Relaxed structures from a DFT study of the reaction Hf-N + H2O → Hf-OH + H-N of one molecule with one Hf-N bond in amorphous Hf2Si2O5N2

They can include metastable forms, forms that only their symmetry keeps from distorting, and reference structures, such as a clean host or a free molecule. Many lattices were held, and may come from another functional. Learned potentials proposed many of the starting structures, and made any amorphous part.

A cell of the film with the gas or its products, at a minimum along the reaction's path (2 H, 20 Hf, 20 N, 51 O and 20 Si atoms), relaxed in r2SCAN+rVV10:
113
Lattice="11.4538 0.45 -0.1206 0.4542 11.0337 -0.2322 -0.1188 -0.2239 11.1051" pbc="T T T"
O 10.405 7.363 -0.221
N 7.453 9.987 -0.211
O 1.929 6.816 -0.148
Si 10.417 0.818 -0.019
O 0.977 2.572 -0.024
N 7.75 6.602 0.013
N 4.571 6.97 0.188
Si 7.686 4.913 0.519
Hf 3.099 8.372 0.608
O 9.508 1.876 0.836
Si 6.153 6.821 0.809
Hf 2.295 0.98 0.912
Hf 10.865 3.917 0.883
O 0.683 8.625 0.983
O 0.259 0.224 1.098
O 4.243 1.337 1.269
O 2.971 4.271 1.35
Si 7.339 9.447 1.392
O 8.879 4.339 1.477
N 6.318 5.235 1.498
O 11.621 5.547 1.452
O 6.513 8.106 1.747
Hf 11.276 7.444 1.815
N 2.808 10.233 1.809
O 6.269 10.634 1.791
O 8.776 9.463 2.081
O 6.71 2.599 2.154
Hf 0.768 9.982 2.565
O 1.812 2.205 2.664
Hf 8.659 2.281 2.704
O 1.673 7.072 2.749
Si 2.834 3.556 2.775
O 10.601 3.458 3.014
O 4.167 8.398 3.026
Hf 5.52 1.214 3.116
O 10.965 9.08 3.236
O 4.341 3.074 3.269
Hf 6.082 4.305 3.281
Si 3.6 9.945 3.26
N 10.431 0.82 3.618
O 7.602 0.778 3.676
O 10.864 6.501 3.823
O 5.065 5.912 3.935
Hf 9.321 10.191 3.879
N 8.073 3.816 4.094
N 2.194 4.436 4.1
N 4.14 0.077 4.245
Hf 0.257 1.84 4.33
Si 4.512 7.378 4.327
N 2.187 9.989 4.347
Hf 9.811 4.874 4.395
Hf 1.41 6.329 4.516
O 8.102 8.841 4.663
O 5.994 2.792 5.187
N 3.071 7.409 5.235
O 5.604 8.165 5.178
H 11.502 11.158 5.537
O 2.058 2.229 5.613
N 10.724 3.466 5.616
Si 2.474 3.859 5.656
Si 2.29 8.839 5.687
Si 6.989 8.662 5.803
Hf 3.066 0.433 5.89
O 0.791 8.094 5.944
O 10.147 10.097 5.918
O 8.681 5.311 6.096
Hf 7.934 3.141 6.184
O 0.036 0.385 6.427
O 3.919 3.951 6.365
O 8.077 1.196 6.533
O 1.631 5.031 6.472
O 6.665 10.089 6.467
Si 5.111 2.905 6.561
O 10.024 7.467 6.693
Si 10.865 8.831 6.699
H 0.793 -0.086 6.903
O 4.494 1.418 6.905
O 7.434 7.525 6.893
N 2.815 9.924 6.902
Si 8.72 6.575 7.153
Si 10.869 3.551 7.325
N 6.324 3.12 7.718
Hf 9.588 0.574 7.85
O 11.176 5.048 7.829
Hf 6.338 0.554 7.921
N 9.318 3.084 7.909
O 0.664 2.271 8.147
Si 1.174 5.295 8.09
O 11.104 9.59 8.123
O 0.84 6.829 8.4
N 8.759 5.847 8.687
N 8.496 10.968 8.664
O 5.36 10.535 8.751
Hf 3.397 10.008 8.931
O 2.235 4.645 9.071
Si 8.897 4.173 9.188
O 8.843 8.325 9.259
Si 6.057 3.221 9.469
N 10.768 1.1 9.554
Si 0.769 1.536 9.616
O 5.882 1.615 9.84
N 2.224 0.685 9.863
O 4.773 4.04 9.939
O 2.061 8.895 9.947
Si 8.638 9.819 9.873
Hf 0.316 7.917 9.994
N 7.516 3.772 10.148
Si 8.842 6.89 10.057
O 10.107 4.249 10.248
O 10.089 10.115 10.673
Hf 3.251 5.076 10.787
O 4.255 9.623 10.826
Hf 5.245 -0.003 11.008

A cell of the film with the gas or its products, at a minimum along the reaction's path (2 H, 20 Hf, 20 N, 51 O and 20 Si atoms), relaxed in r2SCAN+rVV10:
113
Lattice="11.4538 0.45 -0.1206 0.4542 11.0337 -0.2322 -0.1188 -0.2239 11.1051" pbc="T T T"
O 4.382 9.908 -0.152
O 1.932 6.825 -0.143
N 7.503 10.116 -0.085
Hf 5.389 0.298 0.043
Si 10.427 0.824 -0.043
O 0.957 2.578 -0.041
N 7.73 6.604 -0.025
N 4.563 7.01 0.178
Si 7.657 4.913 0.446
Hf 3.079 8.349 0.715
O 9.511 1.889 0.794
Si 6.152 6.84 0.781
Hf 2.275 0.984 0.93
Hf 10.838 3.944 0.861
O 0.63 8.638 0.993
O 0.263 0.217 1.071
O 2.988 4.276 1.3
O 4.205 1.347 1.363
O 8.825 4.328 1.423
N 6.279 5.22 1.41
O 11.554 5.605 1.413
Si 7.352 9.477 1.485
O 6.54 8.099 1.74
Hf 11.181 7.493 1.81
N 2.77 10.261 1.867
O 6.25 10.617 1.943
O 6.668 2.537 2.131
O 8.794 9.42 2.173
O 1.782 2.263 2.636
Hf 0.753 9.991 2.572
Hf 8.644 2.273 2.664
Si 2.84 3.58 2.736
O 1.645 7.11 2.685
O 10.523 3.504 2.981
O 4.171 8.415 2.984
Hf 6.074 4.296 3.183
Hf 5.499 1.22 3.278
O 4.336 3.11 3.272
O 10.986 9.088 3.293
Si 3.583 9.958 3.309
N 10.429 0.854 3.543
O 7.63 0.791 3.69
O 10.826 6.5 3.794
O 5.128 5.929 3.857
Hf 9.375 10.259 3.937
N 2.235 4.513 4.036
N 7.995 3.795 4.087
N 3.978 0.171 4.336
Hf 0.234 1.906 4.321
Si 4.548 7.372 4.269
Hf 9.73 4.897 4.374
Hf 1.381 6.332 4.434
N 2.21 9.835 4.391
O 8.155 8.955 4.788
O 5.634 8.209 5.084
O 5.944 2.497 5.176
N 3.126 7.311 5.203
O 2.07 2.378 5.536
H 0.478 10.81 5.537
N 10.671 3.522 5.582
Si 2.548 3.953 5.595
Si 2.313 8.691 5.674
Si 6.963 8.705 5.825
Hf 2.719 0.469 5.928
O 10.33 10.17 5.933
O 0.815 7.982 5.958
O 0.482 0.584 6.062
O 8.618 5.346 6.062
Hf 7.9 3.064 6.15
O 4.014 3.962 6.272
O 1.686 5.075 6.447
O 8.147 1.145 6.474
Si 5.03 2.743 6.527
O 6.565 10.101 6.511
O 9.97 7.525 6.686
Si 10.905 8.824 6.703
O 7.371 7.538 6.895
O 4.279 1.349 6.967
N 2.747 9.718 7.034
Si 8.676 6.602 7.122
Si 10.855 3.569 7.288
H 1.804 9.976 7.391
N 6.272 2.965 7.676
Hf 9.603 0.55 7.835
O 11.184 5.07 7.77
N 9.297 3.107 7.865
Hf 6.288 0.545 7.976
O 0.642 2.289 8.132
Si 1.186 5.303 8.052
O 11.145 9.566 8.141
O 0.857 6.832 8.397
N 8.759 5.88 8.656
N 8.497 10.995 8.659
O 5.429 10.509 8.882
Si 8.89 4.2 9.139
O 2.225 4.649 9.056
Hf 3.487 9.993 9.078
O 8.695 8.372 9.271
Si 6.031 3.213 9.424
N 10.781 1.093 9.525
Si 0.769 1.545 9.596
N 2.226 0.682 9.851
O 5.847 1.639 9.895
O 4.766 4.08 9.856
Si 8.617 9.865 9.905
Si 8.806 6.927 10.022
Hf 0.357 7.906 10.009
O 2.089 8.913 10.031
N 7.493 3.791 10.066
O 10.086 4.262 10.215
O 10.095 10.123 10.651
Hf 3.26 5.096 10.751
O 10.25 7.195 10.843

A cell of the film after the reaction (2 H, 20 Hf, 20 N, 51 O and 20 Si atoms), relaxed in r2SCAN+rVV10:
113
Lattice="11.4538 0.45 -0.1206 0.4542 11.0337 -0.2322 -0.1188 -0.2239 11.1051" pbc="T T T"
O 10.333 7.414 -0.25
O 4.324 9.917 -0.178
O 1.908 6.83 -0.146
N 7.461 10.103 -0.099
Hf 5.348 0.289 0.023
Si 10.396 0.824 -0.029
O 0.923 2.578 -0.024
N 7.699 6.604 -0.028
N 4.538 7.013 0.187
Si 7.634 4.914 0.453
Hf 3.047 8.35 0.7
O 9.485 1.891 0.81
Si 6.128 6.84 0.787
Hf 2.245 0.982 0.933
Hf 10.813 3.949 0.871
O 0.588 8.637 0.997
O 0.234 0.212 1.084
O 2.957 4.275 1.3
O 4.179 1.346 1.351
O 8.806 4.339 1.433
N 6.255 5.221 1.415
O 11.532 5.609 1.422
Si 7.332 9.48 1.479
O 6.528 8.099 1.745
Hf 11.142 7.493 1.818
N 2.746 10.248 1.867
O 6.225 10.619 1.93
O 6.658 2.54 2.13
O 8.779 9.438 2.164
O 1.77 2.252 2.646
Hf 0.732 9.979 2.583
Hf 8.628 2.266 2.676
Si 2.818 3.578 2.737
O 1.613 7.118 2.68
O 10.52 3.486 2.989
O 4.181 8.422 2.993
Hf 6.066 4.292 3.19
Hf 5.482 1.224 3.26
O 4.319 3.116 3.266
O 10.962 9.08 3.314
Si 3.569 9.957 3.303
N 10.412 0.84 3.566
O 7.606 0.788 3.693
O 10.795 6.501 3.798
O 5.157 5.939 3.865
Hf 9.354 10.256 3.948
N 2.212 4.516 4.035
N 7.988 3.793 4.087
N 3.967 0.178 4.315
Hf 0.219 1.885 4.345
Si 4.541 7.365 4.266
Hf 9.724 4.882 4.373
Hf 1.359 6.334 4.429
N 2.196 9.835 4.393
O 8.102 8.951 4.757
O 5.933 2.53 5.168
N 3.102 7.275 5.16
O 5.574 8.207 5.158
O 2.049 2.385 5.551
N 10.642 3.489 5.592
Si 2.523 3.96 5.599
H 0.514 10.764 5.584
Si 2.362 8.685 5.669
Si 6.949 8.696 5.831
Hf 2.731 0.464 5.912
O 10.301 10.159 5.945
O 0.86 8.042 6.025
O 0.518 0.537 6.109
O 8.625 5.341 6.064
Hf 7.889 3.063 6.154
O 3.991 3.975 6.273
O 1.66 5.085 6.448
O 8.127 1.143 6.474
Si 5.02 2.765 6.52
O 6.547 10.083 6.535
O 9.988 7.523 6.676
Si 10.912 8.835 6.727
H 4.203 9.291 6.759
O 4.285 1.359 6.948
O 7.386 7.533 6.888
N 3.219 9.603 6.903
Si 8.693 6.6 7.119
Si 10.825 3.568 7.295
N 6.256 2.976 7.678
Hf 9.578 0.542 7.845
O 11.153 5.076 7.756
N 9.269 3.109 7.874
Hf 6.252 0.552 7.982
O 0.606 2.301 8.147
Si 1.154 5.308 8.054
O 11.091 9.57 8.173
O 0.815 6.833 8.408
N 8.744 5.882 8.658
N 8.462 10.999 8.663
O 5.365 10.526 8.87
Si 8.866 4.202 9.147
O 2.194 4.655 9.058
Hf 3.402 10.009 9.063
O 8.68 8.373 9.269
Si 6.008 3.219 9.426
N 10.739 1.102 9.54
Si 0.724 1.555 9.606
N 2.183 0.702 9.85
O 5.821 1.641 9.894
O 4.742 4.085 9.857
Si 8.586 9.865 9.903
Si 8.776 6.927 10.024
Hf 0.304 7.91 10.016
O 2.035 8.919 10.023
N 7.47 3.791 10.074
O 10.065 4.262 10.221
O 10.056 10.127 10.662
Hf 3.233 5.098 10.752

A cell of the film with the gas or its products, at a minimum along the reaction's path (2 H, 20 Hf, 20 N, 51 O and 20 Si atoms), relaxed in r2SCAN+rVV10:
113
Lattice="11.4538 0.45 -0.1206 0.4542 11.0337 -0.2322 -0.1188 -0.2239 11.1051" pbc="T T T"
O 10.368 7.341 -0.239
Si 10.347 0.857 -0.049
O 0.921 2.58 -0.015
N 7.702 6.628 -0.004
N 4.495 6.944 0.141
Si 7.653 4.943 0.534
Hf 3.031 8.376 0.509
O 9.433 1.888 0.844
Si 6.075 6.814 0.769
Hf 2.221 1.012 0.906
Hf 10.812 3.915 0.905
O 0.608 8.653 0.923
O 0.167 0.262 1.124
O 4.187 1.331 1.195
Si 7.261 9.425 1.249
O 2.902 4.27 1.351
O 8.845 4.389 1.512
N 6.279 5.261 1.508
O 11.597 5.534 1.467
O 6.229 10.645 1.649
O 6.384 8.139 1.657
N 2.774 10.21 1.744
Hf 11.229 7.439 1.761
O 8.685 9.399 1.964
O 6.654 2.63 2.158
Hf 0.73 9.953 2.503
O 1.771 2.209 2.689
Hf 8.575 2.276 2.72
O 1.598 7.152 2.736
Si 2.777 3.568 2.782
Hf 5.426 1.201 2.983
O 10.56 3.404 3.031
O 4.15 8.421 3.072
O 4.293 3.076 3.247
O 10.857 9.112 3.167
Si 3.549 9.954 3.22
Hf 6.023 4.325 3.306
O 7.508 0.719 3.612
N 10.336 0.817 3.64
O 10.784 6.545 3.763
Hf 9.12 10.056 3.805
O 5.012 5.94 3.964
N 8.036 3.797 4.094
N 2.155 4.471 4.102
N 4.102 0.093 4.182
Hf 9.76 4.902 4.333
N 2.118 10.05 4.288
Si 4.431 7.396 4.372
Hf 0.241 1.884 4.462
Hf 1.329 6.364 4.496
O 7.916 8.695 4.536
H 10.374 0.464 4.621
O 5.93 3.027 5.232
N 2.956 7.448 5.216
O 5.462 8.147 5.336
O 2.051 2.271 5.619
N 10.777 3.654 5.608
Si 2.189 8.904 5.637
Si 2.421 3.918 5.671
Si 6.905 8.654 5.797
O 9.929 10.07 5.833
Hf 3.065 0.457 5.859
O 0.685 8.165 5.858
O 8.622 5.36 6.05
O 11.245 1.105 6.21
Hf 7.854 3.244 6.203
O 3.829 4.029 6.445
O 6.684 10.142 6.361
O 8.014 1.294 6.483
O 1.549 5.091 6.453
Si 5.048 3.008 6.602
Si 10.759 8.892 6.609
H 0.538 0.14 6.702
O 10 7.474 6.664
O 4.482 1.481 6.838
N 2.778 9.962 6.836
O 7.42 7.583 6.916
Si 8.692 6.601 7.136
Si 10.856 3.619 7.332
Hf 9.595 0.628 7.714
N 6.268 3.176 7.756
Hf 6.33 0.591 7.855
N 9.296 3.135 7.881
O 11.134 5.11 7.88
O 11.052 9.668 8.016
Si 1.13 5.362 8.078
O 0.653 2.367 8.182
O 0.8 6.897 8.371
O 5.275 10.581 8.635
N 8.478 10.985 8.562
N 8.702 5.856 8.669
Hf 3.311 10.029 8.863
O 2.222 4.709 9.023
Si 8.857 4.186 9.189
O 8.921 8.335 9.223
N 10.713 1.132 9.526
Si 6.018 3.223 9.501
Si 0.718 1.563 9.606
O 5.875 1.603 9.82
Hf 11.655 8.42 9.81
Si 8.606 9.846 9.771
N 2.165 0.696 9.869
O 1.967 8.915 9.888
O 4.714 3.998 9.994
Si 8.804 6.898 10.036
N 7.48 3.787 10.168
O 10.052 4.258 10.269
O 10.028 10.154 10.627
O 4.219 9.565 10.705
Hf 5.628 11.008 10.665
Hf 3.174 5.068 10.775
N 7.269 9.73 10.75
O 1.724 6.597 10.942

A cell of the film after the reaction (2 H, 20 Hf, 20 N, 51 O and 20 Si atoms), relaxed in r2SCAN+rVV10:
113
Lattice="11.4538 0.45 -0.1206 0.4542 11.0337 -0.2322 -0.1188 -0.2239 11.1051" pbc="T T T"
O 1.936 6.862 -0.152
O 4.309 9.893 -0.204
Si 10.391 0.815 -0.05
N 7.678 6.615 -0.051
N 7.45 10.185 -0.118
Hf 5.273 0.287 0.042
O 0.872 2.588 -0.023
N 4.559 7.039 0.143
Si 7.579 4.934 0.414
Hf 3.096 8.384 0.658
O 9.503 1.88 0.837
Si 6.13 6.886 0.771
Hf 2.192 0.983 0.932
Hf 10.78 3.983 0.859
O 0.495 8.621 0.997
O 0.211 0.166 1.091
O 2.944 4.336 1.316
O 4.119 1.354 1.379
O 8.745 4.333 1.39
N 6.226 5.266 1.409
O 11.467 5.659 1.425
Si 7.337 9.544 1.456
O 6.546 8.15 1.71
Hf 11.026 7.527 1.85
N 2.762 10.242 1.861
O 6.196 10.649 1.912
O 6.54 2.612 2.071
O 8.776 9.506 2.162
H 10.413 1.148 2.494
O 1.725 2.305 2.626
Hf 8.445 2.4 2.59
Hf 0.803 9.848 2.606
Si 2.774 3.626 2.741
O 1.502 7.229 2.738
O 10.458 3.499 2.972
O 4.154 8.403 2.978
Hf 5.981 4.345 3.181
Hf 5.395 1.236 3.265
O 4.259 3.138 3.289
Si 3.567 9.945 3.313
O 10.888 9.119 3.37
N 10.521 0.857 3.481
O 7.591 0.849 3.585
O 10.742 6.535 3.812
O 5.077 5.952 3.87
Hf 9.312 10.322 3.985
N 7.908 3.853 4.058
N 2.147 4.535 4.053
N 3.95 0.168 4.327
Hf 0.281 2.026 4.35
Si 4.498 7.391 4.287
Hf 9.675 4.924 4.358
N 2.191 9.79 4.385
Hf 1.319 6.386 4.473
O 8.107 8.978 4.738
O 5.594 8.228 5.089
O 5.92 2.454 5.156
N 3.086 7.297 5.208
H 0.439 10.817 5.523
O 2.042 2.407 5.569
N 10.664 3.6 5.575
Si 2.525 3.978 5.612
Si 2.351 8.717 5.756
Si 6.931 8.73 5.8
O 0.438 0.623 5.946
O 10.348 10.149 5.925
Hf 2.651 0.398 5.952
O 8.575 5.359 6.044
O 0.833 7.981 6.008
Hf 7.887 3.049 6.114
O 8.479 1.206 6.164
O 4.017 3.968 6.24
Si 5.002 2.719 6.5
O 1.672 5.086 6.485
O 6.59 10.157 6.455
O 9.96 7.518 6.668
Si 10.91 8.812 6.721
O 7.361 7.574 6.865
O 4.234 1.347 6.958
N 2.904 9.755 6.971
Si 8.65 6.619 7.099
Si 10.804 3.6 7.287
N 6.252 2.888 7.659
Hf 9.585 0.536 7.807
N 9.238 3.138 7.847
O 11.144 5.087 7.801
Hf 6.093 0.51 8.023
O 0.575 2.29 8.118
Si 1.151 5.31 8.077
O 11.05 9.549 8.171
O 0.821 6.84 8.415
N 8.703 5.903 8.637
N 8.418 11.035 8.572
O 5.309 10.484 8.88
Hf 3.32 10.012 8.983
Si 8.83 4.224 9.122
O 2.171 4.646 9.092
O 8.597 8.403 9.25
Si 5.98 3.197 9.402
N 10.727 1.108 9.523
Si 0.712 1.567 9.595
O 4.726 4.091 9.813
Si 8.544 9.915 9.844
N 2.173 0.731 9.871
O 5.751 1.639 9.917
N 7.433 3.794 10.046
Si 8.739 6.959 9.994
Hf 0.294 7.908 10.021
O 1.981 8.975 10.053
O 10.017 4.277 10.212
O 10.014 10.149 10.61
Hf 3.246 5.123 10.748
O 10.168 7.216 10.831

A cell of the film after the gas was taken out (20 Hf, 20 N, 50 O and 20 Si atoms), relaxed in r2SCAN+rVV10:
110
Lattice="11.4538 0.45 -0.1206 0.4542 11.0337 -0.2322 -0.1188 -0.2239 11.1051" pbc="T T T"
O 4.268 9.986 -0.226
N 7.401 10.084 -0.162
Si 10.347 0.827 -0.036
N 7.682 6.64 -0.049
N 4.526 7.056 0.138
Si 7.604 4.951 0.427
Hf 3.043 8.42 0.62
Hf 2.246 0.968 0.826
O 9.447 1.908 0.795
Hf 10.8 3.955 0.784
Si 6.107 6.887 0.759
O 0.633 8.645 0.971
O 0.202 0.242 1.057
O 4.159 1.407 1.262
O 2.927 4.353 1.296
O 8.788 4.354 1.375
N 6.237 5.275 1.408
O 11.531 5.596 1.367
Si 7.28 9.526 1.436
O 6.486 8.145 1.729
Hf 11.2 7.481 1.803
N 2.725 10.29 1.82
O 6.189 10.69 1.842
O 6.618 2.625 2.094
O 8.703 9.554 2.151
O 1.74 2.265 2.539
Hf 8.569 2.359 2.624
Hf 0.712 10.018 2.556
Si 2.764 3.605 2.699
O 1.601 7.081 2.719
O 10.497 3.556 2.916
O 4.083 8.454 2.964
Hf 5.451 1.275 3.172
O 4.259 3.133 3.229
Hf 5.996 4.357 3.183
O 10.911 9.129 3.243
Si 3.524 10.003 3.264
N 10.419 0.901 3.553
O 7.579 0.88 3.672
O 4.965 5.942 3.829
O 10.797 6.524 3.79
Hf 9.326 10.317 3.919
N 7.965 3.893 4.036
N 2.072 4.432 4.039
Hf 0.214 1.953 4.134
Si 4.456 7.416 4.246
N 4.046 0.134 4.264
Hf 9.717 4.915 4.369
N 2.113 10.013 4.362
Hf 1.354 6.356 4.494
O 8.126 9.007 4.772
O 5.632 8.172 5.008
O 5.908 2.671 5.108
N 3.035 7.427 5.176
N 10.596 3.397 5.527
O 1.915 2.231 5.563
Si 2.383 3.848 5.588
Si 2.252 8.847 5.682
Si 6.92 8.71 5.784
Hf 2.93 0.424 5.914
O 10.27 10.254 5.942
O 0.771 8.072 5.954
Hf 7.86 3.1 6.109
O 8.647 5.359 6.06
O 3.853 3.926 6.239
O 1.579 5.033 6.429
O 7.988 1.163 6.496
Si 5.027 2.867 6.481
O 6.481 10.089 6.48
O 9.944 7.571 6.644
Si 10.856 8.898 6.686
O 7.345 7.542 6.847
O 4.379 1.422 6.917
N 2.879 9.85 6.894
Si 8.666 6.639 7.1
Si 10.768 3.499 7.225
N 6.248 3.133 7.622
Hf 9.502 0.564 7.844
N 9.212 3.101 7.839
O 11.145 4.961 7.766
Hf 6.241 0.565 7.905
O 0.502 2.082 7.975
Si 1.11 5.264 8.052
O 11.047 9.572 8.158
O 0.746 6.784 8.387
N 8.734 5.905 8.629
N 8.415 10.991 8.649
O 5.335 10.546 8.803
Hf 3.372 10.008 8.909
O 2.169 4.624 9.041
Si 8.83 4.223 9.101
O 8.684 8.376 9.237
Si 5.986 3.271 9.376
N 10.671 1.096 9.531
Si 0.679 1.498 9.532
N 2.151 0.692 9.772
O 5.796 1.679 9.791
O 4.72 4.12 9.838
O 2.03 8.911 9.934
Si 8.555 9.858 9.883
N 7.442 3.827 10.047
Si 8.775 6.94 10.008
Hf 0.293 7.912 9.975
O 10.039 4.279 10.16
Hf 3.214 5.136 10.73
O 10.007 10.132 10.674
O 10.21 7.203 10.842
O 1.776 6.623 10.924
Hf 5.193 0.087 11.033
O 0.783 2.36 10.973

A cell of the film with the gas or its products, at a minimum along the reaction's path (2 H, 20 Hf, 20 N, 51 O and 20 Si atoms), relaxed in r2SCAN+rVV10:
113
Lattice="10.8604 -0.0117 -0.0561 -0.0153 11.3344 -0.1012 -0.0542 -0.1021 10.9051" pbc="T T T"
Hf 2.606 6.972 0.011
Hf 5.529 2.928 0.119
N 9.363 4.715 0.245
O 7.453 9.746 0.204
Si 5.92 10.56 0.194
O 3.445 3.282 0.305
O 7.529 6.893 0.557
Hf 9.354 10.957 0.623
O 0.99 5.875 0.718
Hf 10.568 3.187 0.933
Hf 5.559 6.037 1.127
Si 0.027 7.191 1.06
Si 8.588 5.763 1.273
O 10.258 1.229 1.487
O 1.214 8.24 1.522
O 7.11 2.696 1.572
H 7.461 1.471 1.779
N 5.57 10.286 1.829
O 1.426 2.589 1.896
O 3.597 6.51 1.934
O 7.884 0.515 2.048
O 4.448 1.336 2.025
N 5.078 4.179 2.057
N 9.691 6.786 2.139
O 9.21 9.681 2.194
O 7.487 5.135 2.331
Hf 7.187 9.223 2.333
Hf 3.303 2.975 2.376
Si 4.423 11.2 2.646
Si 6.578 3.775 2.662
O 3.092 10.287 2.652
H 8.354 0.749 2.883
O 10.166 3.636 2.874
O 6.24 7.443 2.898
Hf 1.739 9.021 3.322
O 0.578 10.697 3.33
Hf 0.592 1.355 3.387
O 2.735 4.496 3.543
Si 3.164 6.021 3.465
Si 9.81 7.136 3.811
O 2.625 1.511 3.941
O 1.977 7.01 3.958
O 7.275 10.243 4.019
O 8.329 7.892 4.17
Hf 9.518 10.124 4.224
O 6.542 3.484 4.253
O 4.762 0.191 4.396
N 9.742 0.9 4.421
Si 10.271 4.153 4.408
Si 6.841 7.213 4.42
N 10.784 8.417 4.377
O 4.389 6.363 4.516
N 10.275 5.798 4.716
O 0.73 3.221 4.972
O 7.252 5.797 5.007
O 3.43 8.822 5.111
Si 3.517 1.042 5.334
N 8.977 3.499 5.313
Si 7.437 4.246 5.421
Si 8.92 1.798 5.549
O 5.956 8.091 5.494
O 7.355 1.38 5.643
Si 4.385 7.543 5.657
Hf 6.424 11.024 5.809
O 2.465 11.206 5.806
Hf 0.833 6.921 5.948
O 3.288 2.68 5.954
O 8.555 10.223 6.057
Si 1.846 3.546 6.18
N 2.036 5.227 6.339
Si 2.766 9.695 6.445
O 4.806 1.025 6.573
N 1.457 8.7 6.859
N 6.918 4.048 6.999
O 9.601 1.454 7.099
N 3.985 6.994 7.194
Hf 5.253 2.863 7.427
N 4.087 9.851 7.486
N 1.257 2.894 7.653
Si 3.05 5.671 7.651
O -0.031 6.696 7.845
O 3.979 4.321 7.942
Hf 8.921 10.752 7.876
N 6.883 0.026 7.999
Si 10.593 2.404 8.073
O 0.204 10.635 8.154
O 9.566 3.674 8.387
Si 7.874 4.047 8.432
O 6.495 8.013 8.625
O 9.153 8.928 8.586
Hf 0.438 8.537 8.689
O 8.26 5.615 8.865
Hf 4.585 8.263 8.853
Hf 4.295 0.021 8.969
O 4.337 2.18 9.082
N 6.993 2.737 9.168
N 2.237 5.567 9.225
Si 7.135 1.035 9.367
O 10.797 1.491 9.429
Hf 2.562 3.442 9.401
O 2.367 0.425 9.522
Si 0.804 0.107 9.557
Hf 10.651 5.373 9.56
Hf 8.071 7.486 9.578
O 2.221 8.339 9.656
O 8.592 0.431 9.909
N 4.678 9.847 10.116
O 0.765 3.653 10.292
N 10.215 7.341 10.345
O 5.852 4.709 10.539
N 5.986 0.719 10.57
O 4.518 6.997 10.564
O 0.192 10.469 10.626

A cell of the film with the gas or its products, at a minimum along the reaction's path (2 H, 20 Hf, 20 N, 51 O and 20 Si atoms), relaxed in r2SCAN+rVV10:
113
Lattice="10.8604 -0.0117 -0.0561 -0.0153 11.3344 -0.1012 -0.0542 -0.1021 10.9051" pbc="T T T"
Hf 2.627 6.939 -0.027
O 7.479 9.713 0.133
Si 5.976 10.54 0.111
Hf 5.62 2.824 0.196
O 3.509 3.311 0.246
N 9.389 4.704 0.257
Hf 9.352 10.916 0.438
O 7.523 6.861 0.516
O 0.974 5.942 0.691
Hf 10.477 3.102 0.85
Si 0.015 7.258 1.03
Hf 5.587 6.006 1.157
Si 8.579 5.764 1.258
O 9.76 1.252 1.436
O 1.195 8.315 1.502
O 1.386 2.311 1.712
O 4.37 1.351 1.817
O 7.036 2.49 1.784
N 5.678 10.436 1.774
O 3.601 6.511 1.893
N 5.059 4.15 2.119
N 9.671 6.827 2.101
O 9.148 9.786 2.102
Hf 3.277 3.015 2.24
O 7.498 5.054 2.269
Hf 7.12 9.254 2.457
Si 4.435 11.273 2.533
O 3.15 10.311 2.601
Si 6.573 3.729 2.716
O 10.336 3.564 2.868
O 6.267 7.38 2.889
H 7.466 0.581 3.095
O 2.488 4.517 3.308
Hf 1.776 9.057 3.287
Hf 0.734 1.549 3.436
Si 3.079 5.996 3.383
O 0.632 10.861 3.351
H 9.169 1.399 3.522
O 7.569 11.122 3.551
Si 9.815 7.214 3.766
O 2.697 1.616 3.886
O 1.959 7.059 3.875
Hf 9.65 10.232 4.041
O 8.403 8.106 4.112
O 4.818 0.355 4.248
O 6.529 3.67 4.335
N 10.826 8.507 4.268
N 9.723 1.153 4.359
Si 10.326 4.217 4.375
O 6.382 9.283 4.416
O 4.219 6.198 4.534
Si 6.818 7.519 4.518
N 10.376 5.872 4.63
O 7.512 6.015 4.857
O 0.742 3.198 4.99
O 3.473 8.743 5.123
Si 3.595 1.083 5.28
N 9.001 3.662 5.305
Si 7.475 4.51 5.406
Si 8.891 1.986 5.597
Hf 6.473 11.084 5.575
O 7.353 1.555 5.673
Si 4.295 7.357 5.696
O 2.549 11.195 5.653
O 8.58 10.353 5.795
O 3.297 2.682 5.939
Hf 0.906 6.94 5.902
O 5.883 7.511 5.875
Si 1.852 3.505 6.206
N 1.985 5.173 6.336
Si 2.771 9.693 6.381
O 4.859 1.034 6.484
N 1.371 8.808 6.757
O 9.643 1.497 7.047
N 6.925 4.232 6.98
N 3.701 7.029 7.239
Hf 5.321 2.896 7.368
N 3.976 9.873 7.532
N 1.274 2.822 7.657
Si 2.958 5.615 7.682
Hf 8.919 10.696 7.689
N 6.917 -0.037 7.83
O 0.052 6.702 7.808
O 3.969 4.31 7.933
Si 10.594 2.424 8.085
O 0.187 10.687 8.187
O 9.6 3.719 8.358
Si 7.894 4.102 8.39
O 9.152 8.885 8.422
O 6.457 8.008 8.643
Hf 0.453 8.545 8.61
Hf 4.543 8.263 8.83
O 8.313 5.641 8.891
Hf 4.265 0.023 8.97
O 4.393 2.162 9.008
N 7.051 2.704 9.024
Si 7.162 0.991 9.192
N 2.183 5.494 9.242
Hf 2.583 3.37 9.379
O 2.352 0.553 9.534
O 10.753 1.541 9.476
Si 0.8 0.173 9.564
Hf 10.681 5.39 9.575
Hf 8.06 7.52 9.565
O 2.217 8.303 9.614
O 8.617 0.34 9.705
N 4.652 9.837 10.129
O 0.782 3.646 10.321
N 10.203 7.402 10.313
N 6.066 0.677 10.447
O 4.537 6.91 10.513
O 5.963 4.596 10.634
O 0.256 10.547 10.677
